Relaxed crystal structures

Na2Zn2O3 (P43212), relaxed in r2SCAN:
{"group": "P4_32_12", "cell": {"a": 6.162, "c": 9.342}, "sites": [["Na", "8b", 0.033, 0.2438, 0.3546], ["Zn", "8b", 0.0441, 0.2457, 0.8858], ["O", "4a", 0.6765, 0.6765, 0], ["O", "8b", 0.0117, 0.7416, 0.5942]]}

Na3Zn2SbO6 (C2/m), relaxed in r2SCAN:
{"group": "C2/m", "cell": {"a": 5.364, "b": 9.272, "c": 5.64, "beta": 108.56}, "sites": [["Sb", "2b", 0, 0.5, 0], ["Zn", "4g", 0, 0.1661, 0], ["Na", "2c", 0, 0, 0.5], ["Na", "4h", 0, 0.6743, 0.5], ["O", "4i", 0.256, 0, 0.206], ["O", "8j", 0.2256, 0.343, 0.2072]]}

Na2ZnGeO4 (Pc), relaxed in r2SCAN:
{"group": "Pn", "cell": {"a": 7.146, "b": 5.574, "c": 5.315, "beta": 89.91}, "sites": [["Na", "2a", 0.125, 0.1793, 0.48], ["Na", "2a", 0.3802, 0.6802, 0.4774], ["Zn", "2a", 0.1304, 0.8137, -0.0099], ["Ge", "2a", 0.3777, 0.3157, -0.0054], ["O", "2a", 0.0834, 0.7941, 0.3545], ["O", "2a", 0.1751, 0.1544, 0.9084], ["O", "2a", 0.4034, 0.2939, 0.3234], ["O", "2a", 0.3518, 0.6204, 0.9109]]}

Na2ZnTiO4 (Pc), relaxed in r2SCAN:
{"group": "Pn", "cell": {"a": 7.127, "b": 5.734, "c": 5.366, "beta": 89.94}, "sites": [["Na", "2a", 0.125, 0.1717, 0.48], ["Na", "2a", 0.3809, 0.677, 0.4789], ["Zn", "2a", 0.1316, 0.8195, -0.009], ["Ti", "2a", 0.3777, 0.3194, -0.0053], ["O", "2a", 0.089, 0.7964, 0.352], ["O", "2a", 0.1694, 0.1497, 0.9098], ["O", "2a", 0.4054, 0.3002, 0.3305], ["O", "2a", 0.3501, 0.6266, 0.9101]]}

Na2Zn2TeO6 (C2221), relaxed in r2SCAN:
{"group": "C222_1", "cell": {"a": 5.25, "b": 9.218, "c": 11.033}, "sites": [["Te", "4b", 0, 0.3454, 0.25], ["Zn", "4b", 0, 0.0106, 0.25], ["Zn", "4b", 0, 0.6758, 0.25], ["Na", "8c", 0.1561, 0.1626, 0.0002], ["O", "8c", 0.3071, 0.3401, 0.1518], ["O", "8c", 0.8377, 0.4974, 0.1547], ["O", "8c", 0.8482, 0.1943, 0.1515]]}

Na6Zn3(AsO4)4 (I-43d), relaxed in r2SCAN:
{"group": "I-43d", "cell": {"a": 12.062}, "sites": [["Na", "24d", 0.173, 0, 0.25], ["Zn", "12b", 0.875, 0, 0.25], ["As", "16c", 0.0186, 0.0186, 0.0186], ["O", "48e", 0.1275, 0.9482, 0.0736], ["O", "16c", 0.9387, 0.9387, 0.9387]]}

Na2ZnSnO4 (Pc), relaxed in r2SCAN:
{"group": "Pn", "cell": {"a": 7.322, "b": 5.83, "c": 5.441, "beta": 90.12}, "sites": [["Na", "2a", 0.125, 0.1681, 0.48], ["Na", "2a", 0.3796, 0.6849, 0.481], ["Zn", "2a", 0.129, 0.8197, -0.0092], ["Sn", "2a", 0.3757, 0.3224, -0.0063], ["O", "2a", 0.0995, 0.8001, 0.3498], ["O", "2a", 0.1571, 0.1464, 0.903], ["O", "2a", 0.4023, 0.3044, 0.3532], ["O", "2a", 0.3514, 0.6475, 0.9046]]}

Na2SnO3 (Cmcm), relaxed in r2SCAN:
{"group": "Cmcm", "cell": {"a": 11.792, "b": 6.69, "c": 4.459}, "sites": [["Na", "8g", 0.1783, 0.1527, 0.25], ["Sn", "4c", 0, 0.6784, 0.25], ["O", "4c", 0, 0.3747, 0.25], ["O", "8g", 0.1458, 0.8073, 0.25]]}

Na2ZnGeO4 (I-4), relaxed in r2SCAN:
{"group": "I-4", "cell": {"a": 5.166, "c": 7.786}, "sites": [["Zn", "2a", 0, 0, 0], ["Ge", "2c", 0, 0.5, 0.25], ["Na", "2b", 0, 0, 0.5], ["Na", "2d", 0, 0.5, 0.75], ["O", "8g", 0.1775, 0.2726, 0.129]]}

Na2ZnGeO4 (Pna21), relaxed in r2SCAN:
{"group": "Pna2_1", "cell": {"a": 11.067, "b": 7.183, "c": 5.306}, "sites": [["Na", "4a", 0.153, -0.0143, 0.985], ["Na", "4a", 0.4087, 0.7448, 0.9801], ["Zn", "4a", 0.1643, 0.4807, -0.0075], ["Ge", "4a", 0.4078, 0.2255, -0.0013], ["O", "4a", 0.1621, 0.9382, 0.413], ["O", "4a", 0.1589, 0.531, 0.3565], ["O", "4a", 0.3946, 0.2053, 0.3285], ["O", "4a", 0.4374, 0.7612, 0.4189]]}
